Relaxed point defects in ZnCd2Se3 (Cc)

Each is one defect in a periodic cell, named by the atoms that it adds and removes. Nearby atoms may have rearranged, and its site needn't be the most stable one. Unless it was free, the lattice is the bulk crystal's, which may come from another functional.

One Se vacancy (Cd24Se35Zn12, charge +2), relaxed in r2SCAN:
71
Lattice="6.3485 -10.9676 0.0026 6.3485 10.9676 0.0026 -0.0064 0 13.7689" pbc="T T T"
Zn 6.31 -9.765 0.01
Cd 8.516 -6.155 0.023
Cd 4.23 -6.073 0.011
Se 6.226 -2.595 2.419
Se 6.216 -9.793 2.484
Se 6.224 4.85 2.46
Se 2.249 -2.524 2.628
Se 10.587 -2.324 2.625
Se 8.623 -6.192 2.67
Se 4.228 -5.985 2.657
Cd 6.371 -0.035 2.717
Se 8.64 1.168 2.654
Se 4.196 1.34 2.654
Cd 6.367 -7.316 3.448
Zn 4.24 -3.668 3.392
Cd 8.462 -3.655 3.381
Cd 2.04 -0.021 3.388
Zn 10.648 -0.036 3.395
Zn 4.326 3.675 3.392
Cd 8.393 3.709 3.384
Cd 6.361 7.316 3.458
Se 4.404 -3.715 5.861
Se 10.738 0.009 5.864
Se 4.34 3.581 5.875
Se 8.285 -3.716 6.046
Se 6.348 -7.174 6.106
Se 1.944 0.014 6.056
Se 8.363 3.579 6.058
Se 6.343 7.434 6.11
Cd 4.182 6.063 6.842
Cd 8.54 6.116 6.848
Zn 6.306 9.784 6.874
Zn 6.302 -4.876 6.958
Cd 10.604 2.439 6.963
Cd 2.148 2.523 6.968
Cd 3.719 -1.547 7.068
Cd 9.029 -1.482 7.079
Zn 6.305 3.067 7.107
Se 6.214 9.806 9.345
Se 6.217 -4.812 9.391
Se 6.228 2.539 9.424
Se 4.207 5.987 9.488
Se 8.604 6.191 9.492
Se 4.208 -1.315 9.583
Se 8.608 -1.13 9.591
Se 10.56 2.336 9.573
Se 2.257 2.524 9.579
Zn 4.264 -3.67 10.333
Cd 6.354 0.024 10.339
Zn 10.657 0.027 10.348
Cd 6.345 7.314 10.311
Cd 6.351 -7.295 10.366
Cd 8.41 -3.696 10.361
Cd 2.012 0.01 10.372
Zn 4.247 3.706 10.354
Cd 8.444 3.7 10.384
Se 4.344 -3.623 12.766
Se 10.736 0.038 12.786
Se 4.36 3.719 12.79
Se 6.343 -7.439 13.008
Se 8.342 -3.628 12.99
Se 6.342 -0.121 13.01
Se 1.962 0.028 13.005
Se 8.335 3.711 13.013
Se 6.339 7.174 12.955
Cd 2.152 -2.511 13.747
Zn 6.298 -2.51 13.7
Cd 10.572 -2.427 13.742
Cd 8.563 1.184 13.736
Cd 4.165 1.262 13.735
Zn 6.303 4.858 13.75

One Se vacancy (Cd24Se35Zn12, charge -2), relaxed in r2SCAN:
71
Lattice="6.3485 -10.9676 0.0026 6.3485 10.9676 0.0026 -0.0064 0 13.7689" pbc="T T T"
Cd 8.543 -6.134 0.047
Zn 6.294 -2.513 0.008
Cd 10.55 -2.423 0.021
Cd 4.181 1.21 0.024
Zn 6.316 4.842 0.018
Cd 8.427 1.096 0.19
Se 6.165 -9.837 2.453
Se 6.221 -2.547 2.457
Se 6.231 4.811 2.495
Se 4.199 -6.06 2.607
Se 2.296 -2.529 2.644
Se 8.647 -6.166 2.702
Se 10.557 -2.319 2.663
Se 4.22 1.316 2.654
Se 8.347 0.967 2.846
Cd 6.38 -7.344 3.427
Zn 4.326 -3.747 3.442
Cd 6.373 7.323 3.444
Cd 2.04 0.03 3.474
Zn 10.539 0.021 3.504
Zn 4.306 3.602 3.513
Cd 8.399 3.553 3.45
Cd 8.388 -3.631 3.551
Cd 6.016 -0.234 4.095
Se 4.396 -3.772 5.888
Se 10.594 -0.045 5.942
Se 4.585 3.49 5.967
Se 6.478 -7.192 6.088
Se 1.982 -0.11 6.116
Se 8.432 3.717 6.1
Se 6.307 7.443 6.104
Se 8.345 -3.474 6.175
Cd 4.601 -1.064 6.308
Zn 6.425 -4.818 6.807
Cd 7.891 -0.135 6.826
Cd 2.309 2.424 6.832
Cd 10.651 2.443 6.833
Cd 4.133 6.045 6.804
Cd 8.524 6.232 6.898
Zn 6.226 9.808 6.862
Zn 6.674 2.196 6.968
Se 4.306 -1.305 9.201
Se 6.249 -4.836 9.325
Se 8.598 -1.121 9.41
Se 6.235 2.499 9.44
Se 6.2 9.83 9.374
Se 10.581 2.335 9.522
Se 2.291 2.509 9.516
Se 4.209 5.979 9.493
Se 8.618 6.193 9.559
Zn 4.325 -3.559 10.187
Cd 2.164 -0.075 10.191
Cd 6.385 -7.311 10.307
Cd 8.413 -3.604 10.258
Cd 6.365 -0.043 10.324
Zn 10.549 0.005 10.33
Zn 4.288 3.684 10.335
Cd 6.336 7.33 10.296
Cd 8.427 3.645 10.361
Se 4.357 -3.611 12.69
Se 10.632 0.06 12.813
Se 4.363 3.691 12.803
Se 8.33 -3.628 12.939
Se 1.967 0.014 12.891
Se 6.371 -7.446 12.977
Se 6.298 -0.168 12.979
Se 8.327 3.636 13.033
Se 6.334 7.179 12.973
Zn 6.284 -9.806 13.736
Cd 4.217 -6.074 13.723
Cd 2.179 -2.502 13.764

One Se vacancy (Cd24Se35Zn12, charge -1, atomic moments summing to 0.5 μB), relaxed in r2SCAN:
71
Lattice="6.3485 -10.9676 0.0026 6.3485 10.9676 0.0026 -0.0064 0 13.7689" pbc="T T T"
Cd 2.189 -2.49 0.002
Zn 6.311 -2.458 0.035
Zn 6.312 4.849 0.006
Cd 4.236 1.204 0.121
Cd 8.479 1.105 0.151
Se 6.215 -9.863 2.446
Se 6.222 -2.466 2.506
Se 6.233 4.822 2.487
Se 8.632 -6.222 2.646
Se 4.212 -6.032 2.624
Se 2.287 -2.518 2.647
Se 10.557 -2.334 2.647
Se 8.43 0.998 2.806
Se 4.375 1.229 2.769
Cd 6.368 -7.375 3.415
Zn 4.316 -3.706 3.42
Cd 8.391 -3.678 3.436
Zn 4.32 3.577 3.4
Cd 8.402 3.574 3.391
Cd 6.372 7.33 3.443
Cd 2.099 0.036 3.482
Zn 10.59 0.007 3.47
Cd 6.302 -0.197 4.245
Se 4.391 -3.709 5.878
Se 10.631 -0.116 5.911
Se 4.343 3.622 5.906
Se 6.348 -7.246 6.082
Se 8.296 -3.652 6.093
Se 2.058 -0.116 6.123
Se 8.377 3.635 6.087
Se 6.343 7.433 6.106
Cd 4.677 -1.029 6.453
Cd 8.014 -0.905 6.535
Zn 6.32 -4.894 6.824
Cd 10.585 2.319 6.885
Cd 2.158 2.395 6.888
Cd 4.16 6.143 6.876
Cd 8.558 6.209 6.891
Zn 6.3 9.801 6.856
Zn 6.321 2.99 7.091
Se 4.276 -1.301 9.244
Se 6.234 -4.831 9.323
Se 8.568 -1.095 9.298
Se 6.228 2.514 9.435
Se 6.217 9.838 9.362
Se 10.557 2.332 9.541
Se 2.268 2.517 9.542
Se 4.198 6.006 9.539
Se 8.618 6.208 9.55
Zn 4.324 -3.563 10.224
Cd 6.358 -7.302 10.328
Cd 8.383 -3.56 10.258
Cd 2.143 -0.054 10.258
Cd 6.358 -0.088 10.311
Zn 10.551 -0.014 10.281
Cd 6.343 7.355 10.318
Zn 4.254 3.697 10.356
Cd 8.44 3.684 10.385
Se 4.38 -3.584 12.719
Se 10.652 0.04 12.767
Se 4.37 3.669 12.814
Se 8.315 -3.611 12.94
Se 2.013 0.04 12.942
Se 6.344 -7.454 12.983
Se 6.33 -0.134 12.958
Se 8.33 3.652 13.039
Se 6.346 7.182 12.981
Zn 6.293 -9.82 13.724
Cd 4.217 -6.05 13.735
Cd 8.519 -6.139 13.76
Cd 10.548 -2.428 13.772

One interstitial Se atom (Cd24Se37Zn12, charge -2), loosely relaxed in r2SCAN:
73
Lattice="6.3485 -10.9676 0.0026 6.3485 10.9676 0.0026 -0.0064 0 13.7689" pbc="T T T"
Zn 6.316 4.852 0.259
Se 6.217 -9.81 2.403
Se 6.236 -2.485 2.43
Se 2.271 -2.556 2.538
Se 4.266 1.369 2.543
Se 8.642 -6.157 2.581
Se 4.21 -5.963 2.565
Se 10.567 -2.356 2.561
Se 8.58 1.161 2.571
Se 6.234 4.837 2.683
Cd 6.368 -7.294 3.328
Cd 2.117 -0.008 3.25
Zn 10.584 -0.032 3.314
Zn 4.287 -3.656 3.388
Cd 8.425 -3.648 3.432
Cd 6.357 0.007 3.429
Zn 4.252 3.634 3.494
Cd 8.474 3.651 3.499
Cd 6.374 7.385 3.512
Se 10.643 -0.056 5.712
Se 4.346 -3.704 5.838
Se 2.149 -0.123 5.831
Se 6.367 -7.06 5.914
Se 4.317 3.599 5.937
Se 8.367 -3.679 6.075
Se 6.386 0.173 6.076
Se 8.401 3.614 6.138
Se 6.359 7.582 6.142
Zn 6.313 -4.824 6.777
Cd 4.273 -1.247 6.819
Cd 8.562 -1.142 6.846
Zn 6.331 2.522 6.87
Cd 4.291 6.1 6.856
Cd 8.476 6.175 6.872
Cd 2.108 2.423 6.961
Cd 10.684 2.4 6.969
Zn 6.347 10.062 6.954
Se 6.431 -9.745 8.164
Se 6.196 -4.887 9.277
Se 6.203 2.491 9.353
Se 4.123 -1.315 9.472
Se 8.593 -1.151 9.498
Se 4.195 5.959 9.503
Se 8.613 6.16 9.524
Se 6.098 9.4 9.583
Se 10.237 2.394 9.737
Se 2.495 2.648 9.733
Cd 6.322 -7.5 10.142
Cd 1.838 0.049 10.118
Cd 8.364 -3.694 10.228
Zn 4.299 -3.638 10.222
Cd 6.308 -0.028 10.22
Zn 10.679 0.014 10.259
Cd 8.214 3.74 10.495
Zn 4.414 3.751 10.466
Cd 6.341 7.057 10.525
Se 4.379 -3.617 12.702
Se 10.701 0.038 12.76
Se 6.336 -7.454 12.886
Se 8.31 -3.636 12.907
Se 6.325 -0.139 12.9
Se 1.962 0.039 12.865
Se 4.449 3.748 12.904
Se 8.272 3.726 13.124
Se 6.345 7.122 13.142
Zn 6.306 -9.776 13.714
Cd 8.494 -6.176 13.698
Cd 4.233 -6.088 13.688
Cd 2.185 -2.47 13.664
Zn 6.304 -2.465 13.709
Cd 10.535 -2.426 13.687
Cd 8.5 1.149 13.696
Cd 4.181 1.223 13.661

One interstitial Se atom (Cd24Se37Zn12, charge -1, atomic moments summing to 0.6 μB), relaxed in r2SCAN:
73
Lattice="6.3485 -10.9676 0.0026 6.3485 10.9676 0.0026 -0.0064 0 13.7689" pbc="T T T"
Cd 8.326 1.29 0.04
Zn 6.297 4.882 0.159
Se 6.198 -9.764 2.407
Se 6.221 -2.467 2.43
Se 2.277 -2.55 2.513
Se 10.563 -2.328 2.532
Se 4.351 1.433 2.532
Se 8.605 -6.161 2.642
Se 4.226 -5.979 2.63
Se 8.516 1.209 2.642
Se 6.23 4.839 2.604
Cd 2.168 0.056 2.984
Zn 10.545 0.019 3.223
Zn 4.287 -3.653 3.381
Cd 8.421 -3.619 3.391
Cd 6.368 7.378 3.41
Cd 6.363 -7.317 3.458
Cd 6.338 -0.012 3.489
Zn 4.264 3.675 3.507
Cd 8.438 3.697 3.547
Se 2.223 -0.085 5.583
Se 10.661 -0.126 5.619
Se 4.387 -3.726 5.837
Se 4.288 3.54 5.94
Se 8.326 -3.707 6.044
Se 6.371 -7.222 6.102
Se 6.376 0.137 6.122
Se 6.384 7.421 6.077
Se 8.458 3.515 6.172
Zn 6.475 9.835 6.393
Zn 6.317 -4.883 6.832
Cd 4.225 -1.259 6.803
Cd 8.572 -1.174 6.823
Zn 6.331 2.517 6.843
Cd 4.213 6.039 6.785
Cd 8.561 6.073 6.813
Cd 2.065 2.22 6.967
Cd 10.769 2.155 6.997
Se 0.192 0.321 8.248
Se 6.215 -4.811 9.309
Se 6.204 2.544 9.341
Se 4.161 6.019 9.435
Se 4.155 -1.311 9.456
Se 8.595 -1.097 9.478
Se 8.641 6.186 9.466
Se 10.45 2.385 9.639
Se 2.352 2.653 9.613
Cd 6.313 0.028 10.202
Cd 6.347 -7.322 10.277
Zn 4.295 -3.616 10.269
Cd 8.377 -3.618 10.288
Cd 2.046 0.073 10.319
Zn 4.326 3.775 10.342
Cd 6.352 7.078 10.324
Cd 8.338 3.717 10.359
Zn 10.481 0.092 10.501
Se 6.075 9.623 10.489
Se 4.355 -3.588 12.724
Se 4.396 3.805 12.794
Se 6.328 -7.377 12.945
Se 8.309 -3.59 12.94
Se 6.304 -0.118 12.868
Se 2.007 0.138 13.037
Se 10.532 0.2 12.961
Se 8.274 3.793 13.007
Se 6.318 7.13 13.028
Cd 2.124 -2.453 13.63
Cd 10.564 -2.36 13.639
Zn 6.264 -9.708 13.719
Zn 6.285 -2.427 13.716
Cd 4.254 1.325 13.674
Cd 8.505 -6.123 13.76
Cd 4.194 -6.047 13.753

One interstitial Cd atom (Cd25Se36Zn12, charge +2), relaxed in r2SCAN:
73
Lattice="6.3485 -10.9676 0.0026 6.3485 10.9676 0.0026 -0.0064 0 13.7689" pbc="T T T"
Se 6.228 -9.857 2.431
Se 6.244 4.845 2.449
Se 8.59 -6.162 2.549
Se 6.17 -2.476 2.451
Se 4.171 -5.951 2.627
Se 2.272 -2.511 2.64
Se 10.607 -2.314 2.616
Se 8.611 1.134 2.635
Se 4.219 1.316 2.621
Cd 6.222 -7.392 3.289
Cd 8.402 -3.488 3.315
Zn 4.372 3.609 3.317
Zn 4.267 -3.652 3.445
Cd 2.072 0 3.415
Cd 6.369 0.004 3.407
Zn 10.62 -0.003 3.393
Cd 8.398 3.643 3.405
Cd 6.386 7.318 3.418
Cd 8.511 -6.129 5.17
Se 4.358 -3.713 5.893
Se 10.755 -0.062 5.854
Se 4.395 3.604 5.89
Se 6.307 -7.245 6.102
Se 8.327 -3.672 6.11
Se 1.995 -0.108 6.065
Se 6.333 0.098 6.071
Se 8.297 3.623 6.067
Se 6.402 7.455 6.069
Cd 4.223 -1.273 6.918
Cd 8.56 -1.004 6.93
Cd 10.413 2.316 6.917
Cd 8.537 6.143 6.926
Zn 6.323 9.762 6.915
Zn 6.216 -4.832 6.97
Cd 2.194 2.297 7.027
Zn 6.424 2.361 6.965
Cd 4.374 6.155 7.019
Se 6.206 -4.841 9.399
Se 6.226 2.46 9.383
Se 6.213 9.795 9.364
Se 4.207 -1.352 9.541
Se 8.604 -1.16 9.533
Se 10.541 2.293 9.527
Se 8.605 6.153 9.549
Se 2.254 2.51 9.608
Se 4.218 5.965 9.599
Cd 6.313 -7.333 10.334
Zn 4.257 -3.657 10.338
Cd 8.388 -3.674 10.33
Cd 2.052 -0.045 10.347
Cd 6.344 -0.035 10.344
Zn 10.621 -0.021 10.334
Zn 4.299 3.638 10.34
Cd 6.375 7.321 10.35
Cd 8.403 3.639 10.352
Se 4.36 -3.614 12.778
Se 10.703 0.035 12.774
Se 4.382 3.679 12.789
Se 6.288 -7.455 12.987
Se 8.326 -3.598 12.982
Se 6.344 -0.135 12.982
Se 1.979 0.027 12.983
Se 8.312 3.673 12.988
Se 6.353 7.181 12.989
Cd 8.485 -6.155 13.509
Zn 6.303 -9.803 13.721
Cd 4.164 -6.059 13.743
Zn 6.285 -2.461 13.739
Cd 10.577 -2.423 13.733
Cd 4.208 1.209 13.74
Zn 6.312 4.857 13.741
Cd 2.174 -2.495 13.765
Cd 8.515 1.145 13.756

One interstitial Zn atom (Cd24Se36Zn13, charge +2), relaxed in r2SCAN:
73
Lattice="6.3485 -10.9676 0.0026 6.3485 10.9676 0.0026 -0.0064 0 13.7689" pbc="T T T"
Cd 2.182 -2.496 0
Se 6.229 -9.853 2.436
Se 6.168 -2.465 2.455
Se 6.241 4.839 2.458
Se 4.175 -5.951 2.631
Se 2.274 -2.509 2.645
Se 10.614 -2.308 2.62
Se 8.611 1.136 2.635
Se 4.214 1.331 2.626
Se 8.585 -6.154 2.713
Cd 6.222 -7.394 3.306
Cd 8.404 -3.477 3.309
Zn 4.369 3.616 3.35
Cd 2.074 0.004 3.421
Cd 6.363 0.016 3.411
Zn 10.621 0 3.399
Cd 8.402 3.645 3.412
Cd 6.389 7.312 3.423
Zn 4.27 -3.653 3.451
Zn 8.507 -6.106 5.196
Se 4.368 -3.705 5.9
Se 10.742 -0.043 5.861
Se 4.292 3.666 5.885
Se 6.422 -7.183 6.065
Se 8.346 -3.77 6.06
Se 1.985 -0.091 6.071
Se 6.328 0.125 6.078
Se 8.302 3.637 6.074
Se 6.395 7.464 6.073
Cd 4.216 -1.258 6.912
Cd 8.545 -1.028 6.916
Cd 10.464 2.365 6.896
Cd 8.537 6.162 6.926
Zn 6.313 9.773 6.911
Zn 6.234 -4.815 6.973
Cd 2.19 2.313 7.035
Zn 6.39 2.409 6.956
Cd 4.364 6.168 7.022
Se 6.211 -4.822 9.402
Se 6.217 2.486 9.379
Se 6.212 9.804 9.36
Se 4.206 -1.336 9.536
Se 8.605 -1.152 9.524
Se 10.564 2.328 9.51
Se 8.608 6.171 9.549
Se 2.254 2.518 9.617
Se 4.213 5.987 9.603
Zn 4.261 -3.639 10.338
Cd 6.344 -0.014 10.33
Zn 10.627 0.008 10.311
Zn 4.29 3.662 10.345
Cd 8.409 3.652 10.334
Cd 6.331 -7.307 10.359
Cd 8.389 -3.66 10.36
Cd 2.048 -0.037 10.351
Cd 6.374 7.333 10.354
Se 4.363 -3.608 12.779
Se 10.704 0.052 12.756
Se 4.37 3.692 12.802
Se 6.312 -7.44 13.015
Se 8.331 -3.597 13.015
Se 6.345 -0.127 12.973
Se 1.977 0.029 12.987
Se 8.313 3.683 12.975
Se 6.353 7.183 12.993
Cd 8.499 -6.142 13.614
Zn 6.302 -9.797 13.724
Cd 4.168 -6.057 13.744
Zn 6.282 -2.449 13.743
Cd 10.587 -2.402 13.734
Cd 4.207 1.212 13.742
Zn 6.311 4.857 13.747
Cd 8.515 1.157 13.754

Se in place of one Cd atom (Cd23Se37Zn12, charge +2), relaxed in r2SCAN:
72
Lattice="6.3485 -10.9676 0.0026 6.3485 10.9676 0.0026 -0.0064 0 13.7689" pbc="T T T"
Cd 8.438 -6.065 0.028
Cd 2.182 -2.615 0.049
Cd 10.561 -2.418 0.039
Se 4.236 1.204 0.002
Cd 8.598 1.207 0.031
Zn 6.347 4.871 0.016
Zn 6.27 -9.685 0.069
Zn 6.257 -2.564 0.074
Se 6.208 -9.782 2.504
Se 6.218 -2.516 2.508
Se 6.255 4.833 2.466
Se 8.59 -6.16 2.649
Se 4.215 -5.979 2.628
Se 4.208 1.315 2.555
Se 2.261 -2.536 2.665
Se 10.568 -2.328 2.665
Se 8.622 1.15 2.653
Cd 6.432 -0.055 3.442
Cd 1.977 -0.048 3.448
Zn 4.292 3.755 3.387
Cd 6.342 -7.293 3.48
Zn 4.281 -3.688 3.463
Cd 8.43 -3.641 3.494
Zn 10.627 -0.025 3.46
Cd 8.432 3.676 3.475
Cd 6.346 7.311 3.488
Se 4.354 3.578 5.828
Se 4.366 -3.707 5.901
Se 10.711 -0.048 5.908
Se 6.336 -7.181 6.115
Se 8.329 -3.695 6.132
Se 1.982 -0.042 6.082
Se 6.33 0.124 6.071
Se 8.326 3.613 6.107
Se 6.336 7.432 6.131
Zn 6.305 2.461 6.836
Zn 6.307 -4.85 6.886
Cd 4.211 -1.251 6.868
Cd 8.518 -1.154 6.904
Cd 10.558 2.414 6.881
Cd 2.16 2.495 6.864
Cd 4.209 6.045 6.874
Cd 8.524 6.145 6.886
Zn 6.303 9.772 6.887
Se 6.212 2.503 9.329
Se 6.209 -4.821 9.359
Se 6.232 9.813 9.387
Se 4.218 -1.352 9.529
Se 10.548 2.322 9.527
Se 2.24 2.522 9.522
Se 4.201 5.962 9.543
Se 8.598 6.172 9.532
Se 8.612 -1.122 9.573
Cd 2.088 0.005 10.246
Cd 6.337 0.024 10.23
Cd 6.324 -7.303 10.293
Zn 4.268 -3.676 10.3
Cd 8.385 -3.669 10.299
Zn 10.643 0.032 10.326
Zn 4.264 3.638 10.262
Cd 8.404 3.653 10.295
Cd 6.35 7.307 10.293
Se 4.353 -3.632 12.763
Se 10.769 0.039 12.793
Se 4.32 3.755 12.782
Se 6.338 -7.423 12.957
Se 8.309 -3.546 12.964
Se 6.292 -0.148 13.007
Se 2.072 0.065 13.041
Se 8.305 3.684 12.954
Se 6.318 7.192 12.96
Cd 4.188 -6.096 13.763

Se in place of one Zn atom (Cd24Se37Zn11, charge +2), relaxed in r2SCAN:
72
Lattice="6.3485 -10.9676 0.0026 6.3485 10.9676 0.0026 -0.0064 0 13.7689" pbc="T T T"
Cd 8.609 -6.098 0.044
Cd 4.101 -6.031 0.037
Zn 6.303 -2.47 0.04
Cd 4.296 1.285 0.04
Zn 6.304 4.846 0.006
Cd 2.164 -2.631 0.056
Cd 10.549 -2.542 0.056
Cd 8.416 1.202 0.06
Se 6.219 -2.501 2.49
Se 6.222 4.816 2.466
Se 6.22 -9.821 2.628
Se 8.625 -6.171 2.661
Se 4.204 -5.988 2.653
Se 2.26 -2.531 2.667
Se 10.569 -2.349 2.664
Se 8.599 1.144 2.669
Se 4.231 1.338 2.655
Cd 6.368 -7.217 3.487
Zn 4.291 -3.671 3.453
Cd 8.397 -3.646 3.475
Zn 10.538 -0.072 3.477
Cd 2.158 -0.036 3.499
Cd 6.357 -0.028 3.473
Zn 4.3 3.655 3.454
Cd 8.394 3.674 3.476
Cd 6.364 7.28 3.473
Se 4.369 -3.704 5.897
Se 10.713 -0.033 5.903
Se 4.378 3.616 5.894
Se 6.349 -7.19 6.12
Se 8.326 -3.694 6.116
Se 1.985 -0.039 6.122
Se 6.348 0.127 6.116
Se 8.316 3.62 6.109
Se 6.347 7.434 6.108
Zn 6.306 9.762 6.844
Zn 6.307 -4.848 6.876
Cd 4.229 -1.249 6.884
Cd 8.519 -1.164 6.893
Cd 10.545 2.438 6.861
Cd 2.196 2.505 6.87
Zn 6.306 2.461 6.884
Cd 4.214 6.075 6.87
Cd 8.529 6.151 6.882
Se 6.214 9.779 9.333
Se 6.212 -4.796 9.355
Se 6.204 2.489 9.357
Se 4.224 -1.359 9.543
Se 10.543 2.347 9.52
Se 2.273 2.529 9.531
Se 4.202 5.975 9.517
Se 8.603 6.17 9.531
Se 8.616 -1.133 9.561
Cd 2.057 -0.01 10.149
Cd 6.354 -7.295 10.172
Zn 10.648 0.034 10.181
Zn 4.259 -3.676 10.323
Cd 8.41 -3.675 10.301
Cd 6.348 0.017 10.297
Zn 4.293 3.681 10.308
Cd 8.37 3.658 10.299
Cd 6.344 7.286 10.292
Se 10.644 -0.008 12.736
Se 4.373 -3.612 12.781
Se 4.366 3.7 12.768
Se 6.329 -7.316 12.92
Se 2.036 -0.028 12.914
Se 8.298 -3.613 12.959
Se 6.328 -0.157 12.959
Se 8.304 3.683 12.957
Se 6.327 7.171 12.954
Se 6.311 -9.776 13.741

Cd in place of one Se atom (Cd25Se35Zn12, charge +4), relaxed in r2SCAN:
72
Lattice="6.3485 -10.9676 0.0026 6.3485 10.9676 0.0026 -0.0064 0 13.7689" pbc="T T T"
Se 6.191 -9.755 2.399
Se 6.198 -2.555 2.42
Se 6.296 4.783 2.413
Se 8.595 -6.249 2.574
Se 4.234 -5.967 2.607
Se 2.321 -2.55 2.569
Se 10.572 -2.328 2.632
Se 8.664 1.214 2.587
Cd 8.425 -3.711 3.322
Cd 6.387 7.289 3.312
Cd 6.324 -7.308 3.435
Zn 10.63 -0.001 3.361
Zn 4.296 -3.701 3.458
Cd 6.941 -0.392 3.548
Cd 8.479 3.705 3.474
Cd 1.472 -0.367 3.554
Zn 4.32 4.314 3.578
Cd 4.12 1.178 5.289
Se 10.729 0.009 5.832
Se 4.342 -3.743 5.879
Se 4.379 3.688 5.923
Se 8.263 -3.689 5.992
Se 6.364 7.424 5.994
Se 6.266 -7.122 6.054
Se 1.987 0.007 6.125
Se 6.354 0.12 6.091
Se 8.385 3.65 6.088
Zn 6.283 -4.825 6.928
Cd 8.715 -1.275 6.932
Zn 6.086 9.643 6.92
Cd 10.571 2.428 6.957
Zn 6.474 2.567 6.984
Cd 8.504 6.159 6.951
Cd 4.165 6.373 6.967
Cd 4.231 -1.464 7.063
Cd 1.968 2.714 7.075
Se 6.175 9.774 9.325
Se 6.214 -4.811 9.361
Se 6.232 2.488 9.378
Se 8.619 -1.146 9.516
Se 4.199 5.998 9.522
Se 4.213 -1.32 9.624
Se 10.566 2.324 9.556
Se 2.255 2.515 9.615
Se 8.601 6.19 9.554
Zn 4.276 -3.673 10.338
Cd 8.378 -3.667 10.344
Cd 1.986 -0.042 10.284
Cd 6.4 -0.005 10.326
Zn 10.62 0.022 10.318
Zn 4.296 3.693 10.272
Cd 8.428 3.67 10.33
Cd 6.353 7.299 10.343
Cd 6.322 -7.277 10.356
Se 4.367 3.738 12.734
Se 4.377 -3.621 12.773
Se 10.718 0.024 12.755
Se 6.329 -7.427 12.991
Se 8.332 -3.605 12.976
Se 6.385 -0.127 13
Se 1.923 -0.005 12.956
Se 8.333 3.707 12.969
Se 6.312 7.184 12.978
Cd 4.184 1.194 13.132
Zn 6.278 -9.752 13.672
Cd 4.202 -6.068 13.735
Cd 8.499 -6.136 13.668
Cd 2.167 -2.545 13.67
Zn 6.303 -2.476 13.694
Cd 10.548 -2.413 13.747
Cd 8.56 1.197 13.688
Zn 6.325 4.856 13.676

Cd in place of one Se atom (Cd25Se35Zn12, charge -2), loosely relaxed in r2SCAN:
72
Lattice="6.3485 -10.9676 0.0026 6.3485 10.9676 0.0026 -0.0064 0 13.7689" pbc="T T T"
Cd 8.483 -6.131 0.012
Cd 2.192 -2.473 0.013
Zn 6.312 4.853 0.049
Cd 4.215 -6.081 0.068
Cd 4.315 1.199 0.182
Se 6.276 -2.743 2.344
Se 6.341 -9.848 2.417
Se 6.234 4.821 2.52
Se 10.554 -2.34 2.641
Se 8.676 1.112 2.568
Se 8.662 -6.334 2.652
Se 4.208 -6.039 2.706
Se 2.293 -2.52 2.66
Se 4.559 1.155 2.821
Zn 4.304 -3.697 3.443
Zn 10.717 0.03 3.381
Cd 6.363 -7.384 3.471
Cd 8.456 -3.814 3.454
Cd 2.24 0.043 3.45
Zn 4.363 3.505 3.461
Cd 8.393 3.586 3.475
Cd 6.37 7.328 3.452
Cd 6.822 -0.527 3.753
Se 10.791 0.025 5.825
Se 4.354 -3.67 5.885
Se 4.353 3.718 5.939
Se 6.298 -7.186 6.125
Se 8.312 -3.742 6.104
Se 1.791 0.064 6.068
Se 8.252 3.628 6.128
Se 6.36 7.461 6.111
Cd 8.405 -1.037 6.166
Cd 6.074 0.358 6.226
Cd 4.009 -1.148 6.81
Cd 8.557 6.136 6.84
Zn 6.254 -4.849 6.865
Cd 10.481 2.428 6.879
Cd 2.18 2.548 6.905
Cd 4.217 6.159 6.926
Zn 6.248 9.783 6.899
Zn 6.227 2.641 7.183
Se 8.543 -1.05 9.153
Se 6.198 -4.78 9.352
Se 6.194 9.83 9.369
Se 4.146 -1.337 9.521
Se 10.537 2.349 9.536
Se 8.585 6.21 9.509
Se 2.251 2.558 9.572
Se 6.19 2.631 9.613
Se 4.18 6.03 9.575
Cd 8.382 -3.473 10.18
Cd 6.347 0.003 10.199
Zn 10.498 -0.021 10.213
Cd 6.329 -7.265 10.306
Zn 4.247 -3.629 10.325
Cd 6.342 7.344 10.341
Cd 2.044 0.019 10.363
Cd 8.445 3.729 10.402
Zn 4.208 3.744 10.472
Se 10.715 0.018 12.693
Se 4.35 -3.648 12.775
Se 8.362 -3.631 12.861
Se 6.352 -0.172 12.895
Se 4.346 3.685 12.912
Se 6.317 -7.434 12.965
Se 2.043 0.072 13.021
Se 8.332 3.699 13.044
Se 6.359 7.183 13.004
Zn 6.307 -9.785 13.716
Zn 6.341 -2.515 13.674
Cd 8.518 1.12 13.717
Cd 10.55 -2.423 13.756
